Relaxed structures from a DFT study of C on Si's site next to Ge on Si's site in SiO2 (P3221)

They can include metastable forms, forms that only their symmetry keeps from distorting, and reference structures, such as a clean host or a free molecule. Many lattices were held, and may come from another functional. Learned potentials proposed many of the starting structures, and made any amorphous part.

A supercell with the defect (1 C, 1 Ge, 96 O and 46 Si atoms, charge -1, net moment 1 μB), relaxed in HSE06:
144
Lattice="-12.2981 4.2602 0 -2.4596 -12.7805 0 7.3788 4.2602 10.8321" pbc="T T T"
Si -6.026 -10.509 0.036
Si -8.544 -6.285 0.042
Si -6.058 -2.02 0.022
Si -1.158 -1.999 0
O -2.146 -6.104 0.622
O -11.997 -5.826 0.564
O -9.545 -1.742 0.642
O -11.984 2.446 0.611
O -7.087 2.574 0.627
O -4.587 -10.332 0.716
O -7.082 -6.079 0.689
O -4.615 -1.751 0.68
O -4.608 -6.911 1.002
O -9.59 -6.712 1.185
O -11.977 -2.531 1.178
O -7.082 -2.485 1.175
O -2.153 -2.442 1.193
O -9.522 1.777 1.176
O -4.63 1.802 1.157
O -2.142 -11.265 1.376
Si -11.083 -6.391 1.746
Si -6 -6.611 1.76
Si -1.144 -6.552 1.799
Si -3.614 -2.26 1.837
Si -8.542 -2.235 1.804
Si -10.99 2.008 1.798
Si -6.089 2.043 1.776
Si -3.595 -10.859 1.896
O -11.622 -7.771 2.391
O -4.094 -3.669 2.448
O -9.044 -3.617 2.45
O -6.622 0.649 2.379
O -6.514 -7.971 2.465
O -1.678 -7.907 2.48
O -11.485 0.628 2.468
O -1.81 0.614 2.558
O -5.868 -5.49 2.918
O -1.061 -5.404 2.936
O 1.336 -1.111 2.932
O -3.556 -9.683 3.025
O -10.954 -5.32 2.973
O -3.619 -1.188 3.038
O -8.473 -1.11 2.959
O -6.014 3.134 2.96
Si -10.044 4.323 3.541
Si -7.501 -8.541 3.61
Si -2.613 -8.538 3.634
Si -5.021 -4.309 3.605
Si -0.141 -4.264 3.605
Si -9.967 -4.231 3.622
Si -7.499 0.016 3.575
Si -2.713 -0.035 3.703
O -8.408 -7.361 4.215
O -1.105 -3.131 4.225
O -3.541 -7.397 4.294
O -5.986 -3.188 4.252
O -10.792 -3.05 4.339
O 1.318 1.13 4.3
O -8.397 1.151 4.268
O -3.676 1.065 4.368
O -9.053 3.677 4.642
O -9.017 -4.887 4.749
O -6.503 -0.642 4.655
O -1.653 -9.123 4.792
O -4.107 -4.903 4.795
O 0.776 -4.858 4.794
O -1.77 -0.664 4.85
O -4.181 3.593 4.812
Si -8.507 -6.267 5.39
Si -1.204 -2.054 5.425
Si -6.042 -2.011 5.367
Si -8.538 2.335 5.354
Si 1.288 2.266 5.436
Si -3.614 -6.284 5.459
Si 1.362 -6.19 5.49
Si -3.723 2.211 5.498
O -4.596 -1.788 6.038
O -7.106 2.688 6.01
O -7.067 -6.03 6.067
O -2.161 -6.036 6.108
O 0.247 -1.783 6.053
O -2.264 2.448 6.137
O 2.747 2.489 6.077
O -9.543 -1.572 6.221
O -7.088 -2.409 6.519
O 2.726 -2.415 6.489
O -7.074 6.006 6.526
O -4.633 -6.782 6.609
O 0.321 -6.747 6.592
O -2.178 -2.621 6.576
O -4.759 1.738 6.645
O 0.262 1.809 6.59
Si -1.127 -6.514 7.25
Si -3.624 -2.307 7.224
Si 1.296 -2.227 7.19
Si -6.239 2.048 7.217
Si 3.798 2.039 7.21
Si -6.092 -6.531 7.254
Si -8.44 -2.059 7.316
Si -1.188 2.01 7.253
O -7.079 0.729 7.629
O -1.645 -7.894 7.899
O -4.181 -3.663 7.873
O 0.815 -3.594 7.896
O -1.624 0.616 7.916
O 3.298 0.689 7.924
O -4.195 4.869 7.88
O 3.321 -7.695 7.967
O -3.482 -1.164 8.348
O 1.372 -1.071 8.308
O 3.935 3.224 8.291
O -6.033 -5.418 8.409
O -1.028 -5.394 8.403
O -6.09 3.099 8.431
O -1.11 3.161 8.383
O 4.063 -5.25 8.515
C -7.428 0.118 8.841
Si 2.375 -8.443 9.029
Si -2.581 -0.033 9.042
Si 2.364 -0.029 9.024
Si -5.122 4.234 9.043
Si -0.143 4.267 9.04
Si -5.155 -4.211 9.054
Si -0.099 -4.25 9.055
O 3.983 -3.281 9.535
O -6.327 -0.187 9.507
O -6.102 -3.067 9.609
O 1.384 -7.381 9.718
O -1.071 -3.158 9.726
O -3.504 1.119 9.677
O -6.055 5.37 9.7
O -1.057 5.415 9.698
O 1.445 1.072 9.755
O 3.303 -0.792 10.08
O -4.195 -4.86 10.193
O 0.865 -4.867 10.193
O -1.632 -0.644 10.192
O -4.171 3.599 10.182
O 0.796 3.594 10.166
O 5.733 3.637 10.167
Si 3.845 -2.182 10.706
Ge -6.32 -1.724 10.793
Si -3.619 2.231 10.83
Si -1.169 6.565 10.83
